Relaxed structures: Fm-3m NaBr(100) on I-42d CdSnAs2(110)

6 cells of NaBr(100) on 2 of CdSnAs2(110), with [011] along [1-10]; the film is strained by +3.9% and −4.0% in the plane and +0.2% along its normal. The learned potential PET-MAD placed the film on the substrate, for up to three pairs of terminations. DFT then relaxed up to 6 Å on each side of the interface, with the rest of the substrate held and the rest of the film rigid, and the same atoms of each slab alone.

The interface (44 As, 42 Br, 22 Cd, 42 Na and 22 Sn atoms), relaxed in r2SCAN+rVV10:
172
Lattice="5.0674 7.0182 0 -9.7201 7.0182 0 0 0 56" pbc="T T F"
As -4.935 6.305 6.571
As 2.459 6.305 6.571
As -0.15 2.714 6.841
As -2.477 9.732 6.841
Cd -5.174 3.846 7.427
Cd 2.219 3.846 7.427
Sn -2.75 7.201 7.431
Sn 4.644 7.2 7.431
Cd -5.932 6.981 8.96
Cd 1.462 6.981 8.96
Sn -1.194 3.55 9.09
As -8.466 6.177 9.122
As -1.072 6.177 9.122
Sn -3.52 10.568 9.09
As -5.974 9.634 9.162
As 1.42 9.633 9.162
Cd -0.014 0.013 11.308
As 0.027 2.658 11.26
Sn 2.511 3.5 11.289
As -4.835 6.132 11.262
As 2.559 6.132 11.262
Cd -2.34 7.031 11.308
As -2.299 9.677 11.26
Sn 0.185 10.518 11.289
Cd -1.163 3.509 13.439
Sn -6.023 7.018 13.439
Sn 1.371 7.018 13.439
As -5.983 9.634 13.42
As 1.411 9.634 13.42
Cd -3.489 10.527 13.439
As -8.494 6.157 13.459
As -1.1 6.157 13.459
Sn 0 0 15.603
As 0.041 2.616 15.623
Cd -4.86 3.509 15.603
Cd 2.534 3.509 15.603
As -4.797 6.157 15.584
As 2.597 6.157 15.584
Sn -2.326 7.018 15.603
As -2.286 9.634 15.623
As -1.123 6.125 17.748
As -3.449 13.143 17.748
As -3.634 2.648 17.787
Sn -1.163 3.509 17.767
Cd -6.023 7.018 17.767
Cd 1.371 7.018 17.767
As -5.96 9.666 17.787
Sn -3.489 10.527 17.767
Cd 0 0 19.932
As 0.063 2.648 19.912
Sn -4.86 3.509 19.932
Sn 2.534 3.509 19.932
Cd -2.326 7.018 19.932
As -2.263 9.666 19.912
As -4.82 6.125 19.951
As 2.574 6.125 19.951
Cd -1.163 3.509 22.096
As -8.494 6.157 22.115
As -1.1 6.157 22.115
Sn -6.023 7.018 22.096
Sn 1.371 7.018 22.096
As -5.983 9.634 22.076
As 1.411 9.634 22.076
Cd -3.489 10.527 22.096
As -4.796 6.168 24.249
As 2.616 6.154 24.239
Sn -2.32 7.026 24.241
Cd 0.176 10.541 24.219
As 0.025 2.635 24.285
Sn -9.702 7.035 24.259
As -2.308 9.643 24.277
Cd -7.192 10.515 24.266
Sn -1.186 3.525 26.445
As -8.489 6.143 26.406
As -1.065 6.145 26.364
As 1.422 9.615 26.402
Sn -3.538 10.545 26.413
Cd 1.468 6.945 26.488
Cd -5.96 6.953 26.506
As -5.985 9.607 26.472
Sn -5.144 3.852 28.079
Cd -2.675 7.228 28.102
Sn 2.315 3.778 28.317
Cd 4.732 7.135 28.274
As -0.064 2.742 28.659
As -2.388 9.813 28.657
As 2.353 6.264 28.839
As -4.944 6.229 28.865
Br -6.525 9.931 30.93
Br -4.001 13.543 31.389
Na -6.152 6.959 31.543
Na -3.551 10.614 31.459
Na 0.18 2.458 31.651
Na -2.959 4.791 31.739
Na 2.771 6.001 31.698
Br 2.423 8.904 31.701
Br -0.099 5.344 31.791
Br -3.266 7.711 31.783
Na -0.395 8.217 31.805
Br -0.729 11.097 31.86
Na -4.001 13.528 34.522
Br 0.324 2.405 34.591
Na -0.088 5.347 34.644
Br 2.842 5.904 34.601
Br -6.212 7.134 34.559
Na -3.299 7.695 34.638
Na 2.458 8.875 34.604
Br -3.711 10.626 34.554
Br -2.962 4.768 34.697
Br -0.412 8.261 34.72
Na -6.541 10.018 34.669
Na -0.784 11.187 34.675
Na 0.285 2.423 37.577
Na -2.955 4.762 37.577
Br -0.068 5.347 37.577
Na 2.819 5.932 37.577
Na -6.195 7.101 37.577
Br -3.308 7.686 37.577
Na -0.421 8.271 37.577
Br 2.465 8.856 37.577
Br -6.548 10.026 37.577
Na -3.662 10.611 37.577
Br -0.775 11.195 37.577
Br -4.015 13.535 37.577
Br 0.285 2.423 40.527
Br -2.955 4.762 40.527
Na -0.068 5.347 40.527
Br 2.819 5.932 40.527
Br -6.195 7.101 40.527
Na -3.308 7.686 40.527
Br -0.421 8.271 40.527
Na 2.465 8.856 40.527
Na -6.548 10.026 40.527
Br -3.662 10.611 40.527
Na -0.775 11.195 40.527
Na -4.015 13.535 40.527
Na 0.285 2.423 43.478
Na -2.955 4.762 43.478
Br -0.068 5.347 43.478
Na 2.819 5.932 43.478
Na -6.195 7.101 43.478
Br -3.308 7.686 43.478
Na -0.421 8.271 43.478
Br 2.465 8.856 43.478
Br -6.548 10.026 43.478
Na -3.662 10.611 43.478
Br -0.775 11.195 43.478
Br -4.015 13.535 43.478
Br 0.287 2.423 46.409
Br -2.953 4.762 46.409
Na -0.057 5.353 46.448
Br 2.821 5.932 46.409
Br -6.193 7.101 46.409
Na -3.297 7.692 46.448
Br -0.419 8.271 46.409
Na 2.477 8.862 46.448
Na -6.537 10.032 46.448
Br -3.659 10.611 46.409
Na -0.763 11.201 46.448
Na -4.003 13.541 46.448
Na 0.289 2.424 49.306
Na -2.951 4.764 49.306
Na 2.823 5.933 49.306
Na -6.191 7.103 49.306
Na -0.417 8.273 49.306
Na -3.657 10.612 49.306
Br -0.065 5.346 49.438
Br -3.305 7.686 49.438
Br 2.469 8.856 49.438
Br -6.545 10.025 49.438
Br -0.771 11.195 49.438
Br -4.011 13.534 49.438

The strained slab of Fm-3m NaBr(100) alone (42 Br and 42 Na atoms), relaxed in r2SCAN+rVV10:
84
Lattice="5.0674 7.0182 0 -9.7201 7.0182 0 0 0 32" pbc="T T F"
Br -0.063 5.35 7.095
Br -3.308 7.693 7.099
Br 2.473 8.858 7.093
Br -6.546 10.029 7.109
Br -0.763 11.196 7.091
Br -4.005 13.537 7.091
Na 0.29 2.425 7.231
Na -2.945 4.767 7.229
Na 2.824 5.936 7.231
Na -6.192 7.099 7.225
Na -0.41 8.272 7.226
Na -3.652 10.615 7.222
Br 0.29 2.423 10.119
Br -2.949 4.763 10.118
Na -0.062 5.353 10.07
Br 2.824 5.937 10.117
Br -6.187 7.104 10.116
Na -3.299 7.686 10.074
Br -0.418 8.274 10.112
Na 2.474 8.859 10.077
Na -6.536 10.032 10.074
Br -3.655 10.616 10.114
Na -0.769 11.201 10.07
Na -4.004 13.538 10.072
Na 0.29 2.425 13.049
Na -2.95 4.765 13.049
Br -0.063 5.35 13.049
Na 2.824 5.934 13.049
Na -6.19 7.104 13.049
Br -3.303 7.689 13.049
Na -0.416 8.274 13.049
Br 2.47 8.859 13.049
Br -6.543 10.028 13.049
Na -3.656 10.613 13.049
Br -0.77 11.198 13.049
Br -4.01 13.537 13.049
Br 0.29 2.425 15.999
Br -2.95 4.765 15.999
Na -0.063 5.35 15.999
Br 2.824 5.934 15.999
Br -6.19 7.104 15.999
Na -3.303 7.689 15.999
Br -0.416 8.274 15.999
Na 2.47 8.859 15.999
Na -6.543 10.028 15.999
Br -3.656 10.613 15.999
Na -0.77 11.198 15.999
Na -4.01 13.537 15.999
Na 0.29 2.425 18.949
Na -2.95 4.765 18.949
Br -0.063 5.35 18.949
Na 2.824 5.934 18.949
Na -6.19 7.104 18.949
Br -3.303 7.689 18.949
Na -0.416 8.274 18.949
Br 2.47 8.859 18.949
Br -6.543 10.028 18.949
Na -3.656 10.613 18.949
Br -0.77 11.198 18.949
Br -4.01 13.537 18.949
Br 0.292 2.425 21.881
Br -2.948 4.765 21.881
Na -0.052 5.356 21.919
Br 2.826 5.934 21.881
Br -6.188 7.104 21.881
Na -3.292 7.695 21.919
Br -0.414 8.274 21.881
Na 2.482 8.865 21.919
Na -6.532 10.034 21.919
Br -3.654 10.613 21.881
Na -0.758 11.204 21.919
Na -3.998 13.543 21.919
Na 0.294 2.427 24.777
Na -2.946 4.766 24.777
Na 2.828 5.936 24.777
Na -6.186 7.106 24.777
Na -0.412 8.275 24.777
Na -3.652 10.615 24.777
Br -0.06 5.349 24.909
Br -3.3 7.689 24.909
Br 2.474 8.858 24.909
Br -6.54 10.028 24.909
Br -0.766 11.198 24.909
Br -4.006 13.537 24.909
